Relaxed surfaces of Cr3FeTiTe6 (R3)

Miller indices refer to the conventional cell with roughly a = 6.9 Å, c = 18.5 Å. A slab's termination, or an adsorbate's site, needn't be the most stable one. Unless it was free, the lattice is the bulk crystal's, which may come from another functional.

A (2-1-13) slab (12 Cr, 4 Fe, 24 Te and 4 Ti atoms, net moment 32 μB), relaxed in r2SCAN with the first 20 atoms held:
44
Lattice="7.5217 0 0 3.1939 11.5732 0 0 0 26.8697" pbc="T T F"
Te 6.184 2.433 11.629
Te 7.264 6.319 11.642
Te 8.33 10.147 11.659
Cr 7.465 0.016 11.941
Cr 8.552 3.867 11.929
Cr 2.193 7.698 11.873
Te 2.365 1.402 12.177
Te 3.449 5.278 12.204
Te 4.502 9.155 12.174
Fe 5.89 4.602 13.431
Ti 6.942 8.463 13.438
Te 7.264 0.091 14.687
Te 8.33 3.919 14.703
Te 9.378 7.779 14.673
Cr 2.193 1.471 14.918
Cr 3.137 5.362 14.986
Cr 4.224 9.213 14.973
Te 4.502 2.927 15.218
Te 5.559 6.748 15.222
Te 6.643 10.624 15.248
Te 6.422 8.653 8.105
Te 4.234 0.986 8.333
Te 5.197 4.698 8.461
Cr 6.533 2.427 8.929
Cr 7.406 6.193 8.948
Te 2.301 7.554 8.95
Cr 8.633 10.098 8.917
Te 0.383 0.044 9.035
Te 1.32 3.827 9.102
Ti 4.264 9.171 9.514
Fe 6.169 11.172 10.238
Ti 3.771 3.09 10.273
Ti 6.84 2.192 16.598
Fe 9.03 10.051 17.014
Fe 1.165 3.94 17.304
Te 1.825 1.493 17.771
Te 4.054 9.306 17.788
Cr 4.137 3.072 17.926
Te 3.016 5.583 17.881
Cr 5.424 6.916 17.9
Cr 6.403 10.687 17.925
Te 5.474 0.671 18.547
Te 6.482 4.437 18.521
Te 7.618 8.391 18.563

A (2-1-13) slab (12 Cr, 4 Fe, 24 Te and 4 Ti atoms, net moment 32 μB), relaxed in r2SCAN with the first 22 atoms held:
44
Lattice="7.5217 0 0 3.1939 11.5732 0 0 0 25.6418" pbc="T T F"
Te 0.876 1.854 10.407
Te 1.942 5.682 10.424
Te 2.991 9.542 10.394
Cr 3.327 3.233 10.638
Cr 4.271 7.124 10.706
Cr 5.358 10.976 10.694
Te 5.636 4.69 10.938
Te 6.692 8.511 10.942
Te 4.583 0.814 10.969
Fe 7.024 0.137 12.196
Ti 8.076 3.998 12.203
Te 2.991 3.315 13.438
Te 4.07 7.2 13.452
Te 5.136 11.028 13.468
Cr 5.358 4.749 13.738
Cr 6.521 8.579 13.683
Cr 4.271 0.897 13.751
Te 6.692 2.284 13.987
Te 7.777 6.159 14.013
Te 8.83 10.036 13.983
Fe 2.697 5.483 15.24
Ti 3.749 9.344 15.248
Te 7.586 4.179 7.014
Te 8.534 8.097 7.198
Te 6.438 0.217 7.312
Cr 2.281 5.58 7.747
Cr 3.437 9.422 7.737
Cr 1.163 1.802 7.766
Te 3.508 3.178 7.9
Te 4.646 6.979 7.948
Te 5.685 10.939 7.883
Fe 7.246 6.214 8.597
Ti 8.159 10.246 9.011
Fe 5.448 11.064 16.071
Te 5.229 4.92 16.533
Te 6.199 8.639 16.528
Cr 6.561 2.358 16.691
Cr 7.603 6.315 16.732
Cr 8.583 10.061 16.738
Te 4.189 1.016 16.774
Te 2.413 7.66 17.168
Te 1.118 3.93 17.435
Te 3.31 11.495 17.382
Ti 3.623 3.37 17.913

A (2-1-16) slab (15 Cr, 5 Fe, 30 Te and 5 Ti atoms, net moment 40 μB), relaxed in r2SCAN with the first 11 atoms held:
55
Lattice="10.2285 0 0 -4.6973 11.0487 0 0 0 24.8296" pbc="T T F"
Te 7.21 0.91 12.04
Te 5.662 4.56 12.043
Te 4.108 8.272 12.063
Ti -0.426 1.993 12.416
Cr 3.106 5.669 12.436
Fe -3.548 9.363 12.405
Cr 1.613 9.383 12.35
Cr 4.656 1.979 12.455
Te 2.149 3.076 12.767
Te 0.581 6.791 12.777
Te -0.96 10.454 12.79
Te 0.901 2.521 7.282
Te -2.059 9.99 7.34
Te -0.382 6.269 7.379
Te 7.679 1.117 7.595
Te 4.692 8.386 7.733
Cr 0.009 0.004 7.757
Cr -1.459 3.744 7.764
Cr -2.865 7.352 7.782
Te 6.16 4.807 7.927
Ti 5.178 0.083 8.029
Fe 2.329 7.379 8.298
Fe 6.716 2.687 9.651
Te 0.993 9.11 9.731
Te 4.065 1.757 9.76
Te 2.537 5.294 9.766
Cr 1.475 2.767 9.935
Ti 5.033 6.551 9.892
Cr -0.076 6.489 10.114
Cr -1.664 10.114 10.102
Te 0.51 0.217 10.451
Te -1.025 3.882 10.473
Te -2.606 7.555 10.529
Te -1.339 3.745 14.337
Te -2.913 7.444 14.304
Te 0.206 0.075 14.371
Cr 6.392 4.871 14.673
Cr 7.867 1.156 14.814
Cr 4.84 8.538 14.83
Ti -0.356 8.563 14.95
Te 2.26 9.48 15.041
Te 5.269 2.263 15.085
Fe 1.268 4.654 15.141
Te 3.761 5.972 15.092
Fe 5.642 0.084 16.484
Ti 4.126 3.99 16.809
Te 0.111 6.509 16.888
Cr -2.494 7.555 17.039
Cr 0.714 0.261 17.063
Cr -1.013 3.891 17.064
Te -1.412 10.151 17.086
Te 1.641 2.891 17.221
Te 8.354 1.291 17.497
Te 6.704 5.013 17.469
Te 5.376 8.78 17.5

A (10-11) slab (12 Cr, 4 Fe, 24 Te and 4 Ti atoms, net moment 32 μB), relaxed in r2SCAN with the first 16 atoms held:
44
Lattice="7.5217 0 0 -1.134 12.3038 0 0 0 26.1538" pbc="T T F"
Cr 1.03 3.37 11.16
Cr 4.224 9.522 11.16
Te 6.184 1.976 11.609
Te 1.857 8.128 11.609
Fe 5.89 4.752 12.102
Fe 1.563 10.904 12.102
Te 2.365 1.351 12.596
Te 5.559 7.503 12.596
Cr 7.465 0.029 13.077
Cr 3.137 6.181 13.077
Te 0.808 4.789 13.545
Te 4.002 10.94 13.545
Te 4.502 4.181 14.483
Te 0.174 10.333 14.483
Cr 2.193 2.766 14.943
Cr 5.387 8.918 14.943
Te 4.871 1.983 7.583
Te 0.881 8.612 7.845
Te 1.155 1.983 8.731
Te 4.606 8.18 8.742
Cr 6.42 0.484 9.257
Cr 2.336 6.836 9.266
Cr 5.753 3.566 9.442
Te 2.88 11.368 9.64
Te -0.063 5.499 9.651
Ti 3.527 1.716 10.014
Ti -0.54 8.211 9.984
Te 3.548 4.679 10.566
Te -0.879 10.9 10.681
Te 2.824 7.825 15.22
Te 7.291 1.47 15.35
Ti 2.588 10.435 16.094
Ti 6.997 4.234 16.157
Te 6.487 6.959 16.544
Te 3.156 0.803 16.626
Cr 4.033 5.95 16.621
Cr -0.273 11.637 16.891
Cr 4.108 3.159 17.247
Fe 5.718 0.684 17.307
Fe 1.427 7.321 17.326
Te 4.972 10.38 17.533
Te 1.908 4.733 17.789
Te 1.222 9.745 18.364
Te 6.287 2.904 18.631

A (01-12) slab (9 Cr, 3 Fe, 18 Te and 3 Ti atoms, net moment 24 μB), relaxed in r2SCAN with the first 11 atoms held:
33
Lattice="6.9315 0 0 0 7.5217 0 0 0 29.089" pbc="T T F"
Te 4.608 6.692 12.433
Te 5.775 2.991 12.472
Ti 0 0.555 13.282
Cr 3.466 4.271 13.254
Te 2.294 1.942 14.141
Te 1.177 5.636 14.114
Cr 0 3.327 15.024
Fe 3.466 7.024 14.984
Te 5.794 0.876 15.837
Te 4.612 4.583 15.79
Cr 3.466 2.164 16.656
Te 1.217 2.289 7.048
Te 2.416 6.125 7.404
Cr 0.153 7.501 8.227
Ti 3.131 3.641 8.342
Te 4.769 1.412 8.83
Te 5.734 5.148 8.882
Fe 0.322 2.756 9.44
Cr 3.536 6.611 9.858
Te 1.195 0.281 10.757
Te 2.287 4.086 10.798
Cr 6.863 5.348 11.474
Te 2.284 7.268 17.472
Te 1.188 3.558 17.558
Cr 0.062 1.126 18.356
Ti 3.496 4.906 18.405
Te 5.658 6.366 19.112
Te 4.697 2.483 19.163
Fe 2.192 3.227 19.941
Cr 3.512 0.214 20.058
Cr 1.098 6.099 20.085
Te 1.109 1.16 21.058
Te 3.107 5.157 21.405
